Relaxed structures: amorphous SiO2/HfO2 with an oxide layer of 75% Sc and 25% Ce

Each slab has the added oxide between SiO2 below and HfO2 above. Learned potentials melted, quenched and relaxed it. DFT then relaxed only its middle, for up to 12 steps.

A slab (Ce2Hf24O109Sc6Si24), relaxed in r2SCAN:
165
Lattice="10.5 0 0 0 10.5 0 0 0 29" pbc="T T F"
O 8.124 0.929 5.269
O 7.974 6.078 5.413
O 0.269 1.223 5.541
O 9.106 3.44 5.47
O 7.489 8.835 5.486
O 5.513 0.102 5.582
Si 9.298 1.867 5.907
Si 7.098 10.354 5.931
O 2.879 0.58 6.082
O 4.642 2.486 6.174
Si 8.251 4.642 6.192
O 5.643 7.14 6.207
Si 7.268 7.373 6.167
O 1.047 9.253 6.346
O 6.774 4.021 6.392
O 4.247 4.987 6.429
Si 1.318 0.357 6.462
Si 4.408 0.924 6.466
O 2.831 7.26 6.525
Si 4.265 6.544 6.849
Si 5.257 3.793 6.861
Si 1.547 7.996 7.252
O 7.22 0.104 7.543
O 9.171 1.807 7.527
O 0.276 7.023 7.535
O 9.016 5.047 7.581
O 8.074 7.434 7.6
O 1.049 0.831 7.999
O 4.71 0.629 8.056
Si 9.333 6.546 8.155
O 5.75 8.758 8.359
O 5.366 3.629 8.473
O 4.401 6.579 8.471
Si 6.03 10.327 8.597
Si 10.263 1.562 8.68
O 2.059 8.61 8.66
O 2.837 3.448 9.033
O 0.219 3.006 9.212
Si 5.037 7.748 9.374
Si 4.323 3.641 9.706
O 9.328 6.67 9.767
O 9.877 0.649 9.984
Si 1.531 3.471 10.012
Si 2.406 8.644 10.222
O 6.364 10.495 10.153
O 4.031 8.672 10.278
O 1.199 4.987 10.445
O 6.132 7.196 10.401
O 4.749 2.349 10.6
O 4.339 4.854 10.765
O 1.609 9.883 10.858
O 2.08 7.317 11.064
O 9.684 8.861 11.19
Si 0.04 10.239 11.174
O 1.807 2.58 11.314
Si 9.347 7.284 11.268
Si 1.354 6.015 11.656
Si 5.943 10.43 11.704
Si 6.483 7.46 11.938
Si 4.891 1.913 12.128
O 8.005 7.033 12.112
O 4.36 0.303 12.163
O 10.413 6.488 12.179
O 6.452 1.355 12.345
O 6.394 9.052 12.377
O 0.076 0.387 12.666
Sc 4.177 5.086 12.702
O 2.17 5.4 12.922
O 5.467 6.698 12.911
Sc 1.177 2.061 13.018
O 4.262 2.999 13.132
O 10.085 2.963 13.689
O 7.328 3.599 13.744
Si 8.646 2.806 14.322
O 2.326 1.293 14.534
O 3.347 7.756 14.608
O 8.381 1.253 14.742
Ce 3.599 9.837 14.738
O 4.12 5.287 14.759
Sc 5.294 6.951 14.955
O 5.081 0.941 15.065
Sc 3.886 2.717 15.185
Si 7.017 4.324 15.224
O 6.933 5.892 15.181
Sc 2.372 5.884 15.292
Ce 10.462 0.183 15.42
Sc 6.852 0.137 15.583
O 5.626 8.908 15.623
O 2.163 3.815 15.696
O 1.61 9.387 15.707
O 5.72 3.536 15.83
O 8.516 3.695 15.762
O 8.783 9.388 15.752
O 1.171 6.727 16.973
O 10.303 1.627 17.134
O 3.772 2.187 17.34
O 3.813 7.382 17.392
O 3.666 9.92 17.442
O 7.011 10.06 17.544
O 7.154 2.133 17.556
O 3.778 4.696 17.639
O 7.08 7.496 17.556
Hf 2.08 3.496 17.695
O 0.185 4.305 17.673
O 7.199 4.662 17.686
Hf 2.002 8.531 17.683
Hf 8.683 8.746 17.715
O 0.122 9.548 17.691
Hf 8.888 3.332 17.871
Hf 5.483 3.422 17.926
Hf 5.381 8.632 17.873
O 9.193 7.116 18.817
Hf 0.345 5.943 18.914
Hf 0.142 0.673 19.007
Hf 3.626 0.78 18.989
O 1.826 1.894 18.98
Hf 7.129 0.867 19.127
Hf 3.72 6.101 19.095
Hf 7.251 6.08 19.064
O 5.344 1.949 19.348
O 8.983 1.916 19.346
O 1.95 7.239 19.313
O 5.432 7.214 19.368
O 1.963 9.918 19.445
O 8.781 9.886 19.443
O 2.008 4.665 19.473
O 5.471 4.706 19.543
O 8.938 4.682 19.518
O 5.369 9.93 19.492
O 0.18 0.561 21.167
O 3.68 0.568 21.164
O 7.18 0.569 21.166
O 0.184 5.811 21.171
O 3.681 5.82 21.168
O 7.179 5.821 21.171
O 0.182 3.285 21.361
O 3.681 3.294 21.364
O 7.184 3.295 21.359
O 0.18 8.535 21.352
O 3.681 8.542 21.366
O 7.18 8.542 21.364
Hf 5.432 4.411 21.649
Hf 1.929 9.656 21.645
Hf 8.931 9.658 21.646
Hf 1.931 4.407 21.654
Hf 8.934 4.409 21.652
Hf 5.43 9.659 21.651
Hf 3.68 1.821 22.75
Hf 7.181 1.825 22.748
Hf 0.18 1.818 22.752
Hf 0.181 7.073 22.75
Hf 3.68 7.071 22.755
Hf 7.18 7.074 22.755
O 1.929 0.526 23.117
O 5.428 0.531 23.12
O 8.929 0.528 23.119
O 1.933 5.778 23.125
O 5.429 5.78 23.123
O 8.931 5.78 23.124
O 1.929 2.967 23.182
O 5.433 2.971 23.174
O 8.931 2.97 23.179
O 1.925 8.22 23.176
O 5.431 8.222 23.183
O 8.934 8.222 23.175

A slab (Ce2Hf24O109Sc6Si24), relaxed in r2SCAN:
165
Lattice="10.5 0 0 0 10.5 0 0 0 29" pbc="T T F"
O 7.371 4.934 5.323
O 4.651 5.591 5.295
O 2.756 3.813 5.531
O 6.246 7.569 5.509
O 1.428 1.684 5.57
O 9.384 2.866 5.565
O 9.777 0.232 5.834
Si 6.162 5.963 5.812
O 4.251 1.66 5.997
Si 10.389 1.69 6.138
Si 3.29 5.213 6.114
O 2.093 6.323 6.126
O 6.211 10.37 6.136
Si 2.782 2.344 6.219
O 6.855 2.518 6.175
Si 8.045 3.649 6.151
O 8.3 8.687 6.283
O 0.492 8.458 6.473
Si 6.706 8.83 6.455
Si 5.757 1.38 6.61
Si 9.676 9.382 6.718
Si 1.117 7.121 7.164
O 6.214 5.723 7.417
O 8.59 4.231 7.591
O 3.717 4.89 7.644
O 10.267 6.33 7.65
O 10.495 1.789 7.77
O 2.528 2.356 7.838
O 6.161 8.542 7.952
O 5.701 1.542 8.223
O 9.468 9.701 8.289
Si 9.78 4.975 8.416
Si 5.046 5.304 8.449
O 2.06 7.514 8.435
O 0.676 4.146 8.455
Si 1.121 2.605 8.611
O 5.585 3.98 9.286
Si 5.315 8.172 9.271
O 4.876 6.605 9.387
O 3.921 8.981 9.509
Si 5.734 2.365 9.61
Si 2.412 8.416 9.73
Si 10.236 9.613 9.683
O 1.359 9.674 9.714
O 9.238 5.561 9.885
O 1.146 2.381 10.191
O 7.194 1.839 10.259
O 9.882 8.168 10.299
O 9.619 0.401 10.44
O 6.367 8.546 10.402
O 4.579 1.89 10.598
Si 9.433 6.776 10.984
Si 8.239 0.972 11.118
O 2.286 7.524 11.082
O 8.104 7.278 11.832
Si 7.087 8.564 11.814
O 7.686 10.114 11.906
Sc 0.368 2.23 11.977
O 0.13 6.308 11.987
Sc 3.65 1.388 12.184
O 8.911 1.829 12.295
O 1.643 0.884 12.388
Si 1.611 6.887 12.418
O 3.437 9.785 12.638
O 5.905 8.534 12.918
O 2.515 5.635 13.008
O 3.866 3.175 13.324
O 5.294 0.682 13.433
Si 4.801 9.601 13.444
O 1.239 3.404 13.528
O 1.417 7.992 13.6
Si 2.686 4.201 13.768
Sc 1.61 10.171 13.946
Ce 8.356 0.35 14.328
O 7.488 2.483 14.274
O 8.206 8.842 14.302
O 10.478 1.134 14.465
O 7.935 5.255 14.458
O 4.386 9.168 14.941
O 2.614 1.123 15.098
Si 8.062 3.795 15.072
Ce 5.191 1.958 15.326
Hf 1.112 2.462 15.403
O 2.68 4.162 15.42
Sc 8.035 7.076 15.359
O 0.168 9.338 15.568
O 3.195 7.027 15.729
O 6.032 7.17 15.714
Sc 1.177 7.472 15.656
O 6.503 0.423 15.765
O 9.566 3.571 15.772
O 9.986 6.451 15.928
Si 4.578 7.812 15.856
O 6.975 3.601 16.298
O 8.267 8.533 17.203
O 1.192 3.412 17.291
O 4.645 3.358 17.3
O 4.579 8.626 17.343
O 8.486 0.632 17.42
Hf 10.067 4.945 17.364
O 1.208 0.735 17.503
O 4.556 0.738 17.451
O 8.097 5.756 17.528
O 1.371 5.97 17.463
O 1.487 8.61 17.464
Hf 10.055 9.742 17.453
Hf 2.98 4.654 17.601
Sc 6.621 9.92 17.613
O 4.68 5.873 17.666
Hf 6.321 4.709 17.828
Hf 2.969 9.969 17.929
O 9.708 3.232 18.747
Hf 8.242 7.311 18.94
Hf 8.262 1.866 19.025
Hf 1.071 2.131 18.976
Hf 4.693 2.068 18.976
O 2.912 3.232 19.111
O 6.559 3.163 19.068
Hf 1.298 7.291 19.06
Hf 4.757 7.346 19.076
O 6.501 8.431 19.08
O 10.013 8.459 19.065
O 10.036 5.947 19.338
O 6.477 0.659 19.36
O 3.061 8.542 19.385
O 2.961 0.736 19.489
O 10.011 0.75 19.512
O 2.943 5.935 19.46
O 6.482 5.956 19.515
O 1.236 1.854 21.129
O 4.731 1.853 21.123
O 8.24 1.856 21.121
O 1.237 7.103 21.126
O 4.734 7.104 21.126
O 8.237 7.106 21.123
O 1.235 4.581 21.319
O 4.732 4.582 21.315
O 8.233 4.584 21.316
O 1.237 9.829 21.317
O 4.733 9.832 21.321
O 8.236 9.835 21.317
Hf 2.984 0.45 21.615
Hf 6.484 0.449 21.608
Hf 9.988 0.452 21.61
Hf 2.983 5.701 21.61
Hf 6.483 5.701 21.609
Hf 9.984 5.7 21.609
Hf 1.234 3.116 22.711
Hf 4.732 3.115 22.704
Hf 8.234 3.114 22.704
Hf 1.235 8.365 22.709
Hf 4.734 8.364 22.709
Hf 8.236 8.367 22.706
O 2.985 1.827 23.083
O 6.485 1.825 23.074
O 9.985 1.826 23.081
O 2.984 4.268 23.137
O 6.481 4.265 23.13
O 9.982 4.267 23.134
O 2.984 7.076 23.081
O 6.486 7.076 23.078
O 9.985 7.077 23.077
O 2.983 9.517 23.141
O 6.485 9.517 23.134
O 9.985 9.519 23.135

A slab (Ce2Hf24O109Sc6Si24), relaxed in r2SCAN:
165
Lattice="10.5 0 0 0 10.5 0 0 0 29" pbc="T T F"
O 0.847 8.879 5.21
O 0.932 1.259 5.426
O 0.265 6.257 5.537
O 2.784 7.264 5.553
Si 1.23 7.497 5.981
O 1.045 3.868 6.131
Si 0.783 10.255 6.061
O 8.918 4.305 6.199
O 5.348 8.243 6.163
O 4.71 5.647 6.29
Si 10.377 4.962 6.444
Si 4.135 7.156 6.409
Si 1.398 2.364 6.555
O 9.794 10.191 6.658
O 8.168 1.87 6.781
O 4.761 0.127 6.947
O 2.973 2.084 6.856
O 6.418 3.913 6.977
O 2.071 10.156 7.08
Si 7.937 3.423 7.154
Si 5.804 9.42 7.231
O 7.31 9.97 7.162
Si 8.584 0.428 7.405
Si 3.33 0.616 7.486
Si 5.347 4.935 7.606
O 1.03 7.616 7.61
O 0.608 2.029 7.936
O 10.328 5.417 8.006
O 3.703 7.353 7.968
O 4.253 4.157 8.515
O 5.888 6.121 8.628
O 8.192 3.64 8.728
O 5.713 8.797 8.734
Si 0.256 6.779 8.775
O 9.165 0.664 8.927
Si 4.938 7.411 9.025
O 3.46 0.611 9.094
Si 0.054 1.429 9.349
O 9.662 7.853 9.401
O 1.897 3.886 9.88
Si 3.535 3.875 9.975
O 1.219 6.324 10.021
Si 8.832 3.682 10.204
O 1.056 0.599 10.274
O 9.883 2.439 10.409
Si 4.202 0.894 10.508
O 4.325 7.545 10.476
O 9.79 4.904 10.569
O 5.781 0.649 10.726
O 3.968 2.494 10.688
Si 0.942 4.893 10.798
Si 9.704 8.555 10.896
O 3.979 5.03 11.01
Sc 7.618 1.106 11.249
O 0.844 8.728 11.186
O 7.685 3.333 11.263
O 9.003 9.983 11.339
O 3.265 10.406 11.445
Si 1.66 10.143 11.459
Si 4.082 6.488 11.666
O 8.979 7.448 11.842
O 1.189 4.564 12.339
O 2.809 6.918 12.54
O 5.418 6.607 12.557
O 1.294 10.265 13.047
O 8.032 1.537 13.122
Sc 7.815 3.877 13.349
Si 8.589 7.466 13.424
O 5.929 3.889 13.673
Ce 9.77 0.374 13.761
O 7.13 8.113 13.798
O 8.54 5.942 13.944
Si 5.671 7.391 13.951
Ce 1.543 7.773 13.968
O 9.752 8.423 14.087
O 0.233 2.103 14.328
Sc 1.528 4.129 14.287
O 4.563 8.489 14.35
O 3.469 4.454 14.648
O 0.713 6.022 14.664
Si 5.068 4.639 14.838
O 8.646 3.783 15.13
O 5.584 6.198 15.062
O 4.208 0.766 15.626
Sc 9.5 5.477 15.83
O 9.353 0.336 16.007
O 2.286 8.135 15.981
Hf 5.771 1.795 16.133
O 5.66 3.858 16.148
Hf 4.051 9.364 16.103
O 6.818 0.128 16.151
Sc 9.668 2.438 16.186
O 0.577 3.985 16.212
Si 8.15 10.194 16.944
O 8.167 8.588 17.202
O 7.92 2.561 17.36
O 7.936 5.679 17.543
O 5.275 8.738 17.539
O 10.457 6.163 17.617
O 2.537 5.656 17.812
O 2.951 9.782 17.761
O 2.584 2.188 17.897
Hf 1.516 7.482 17.943
O 0.073 2.134 18.016
O 5.406 2.179 17.969
O 5.423 5.767 18.012
O 0.394 9.262 17.956
Hf 1.484 3.915 18.141
Hf 6.649 4.031 18.137
Hf 6.704 7.356 18.139
O 8.336 0.187 18.52
Hf 1.441 0.539 18.452
Sc 9.028 2.115 19.308
Hf 9.315 5.719 19.324
Hf 4.037 2.182 19.446
Hf 3.955 5.738 19.377
O 2.93 7.597 19.372
Hf 9.444 9.085 19.379
Hf 4.204 9.328 19.407
O 8.151 4.004 19.526
O 2.942 3.966 19.63
O 8.136 7.456 19.57
O 0.247 4.227 19.704
O 5.429 3.947 19.827
O 0.217 7.436 19.798
O 5.465 7.591 19.836
O 5.35 0.425 19.869
O 10.495 0.399 19.91
O 2.784 0.507 19.898
O 4.241 2.238 21.493
O 9.488 2.236 21.489
O 4.236 5.73 21.495
O 9.486 5.73 21.497
O 4.24 9.229 21.496
O 9.488 9.227 21.495
O 1.514 2.232 21.69
O 6.765 2.231 21.685
O 1.511 5.731 21.698
O 6.763 5.73 21.692
O 1.514 9.229 21.693
O 6.764 9.23 21.69
Hf 0.402 0.481 21.977
Hf 5.652 0.481 21.979
Hf 0.399 3.981 21.982
Hf 5.648 3.98 21.978
Hf 0.399 7.48 21.985
Hf 5.649 7.478 21.979
Hf 2.986 2.231 23.077
Hf 8.236 2.231 23.074
Hf 2.985 5.729 23.082
Hf 8.234 5.729 23.08
Hf 2.985 9.229 23.08
Hf 8.234 9.229 23.078
O 4.279 0.483 23.449
O 9.528 0.483 23.444
O 4.276 7.48 23.45
O 1.839 0.482 23.503
O 7.089 0.482 23.503
O 1.836 3.979 23.509
O 4.277 3.98 23.451
O 7.086 3.979 23.503
O 9.528 3.979 23.454
O 1.836 7.483 23.513
O 7.086 7.481 23.506
O 9.526 7.481 23.455
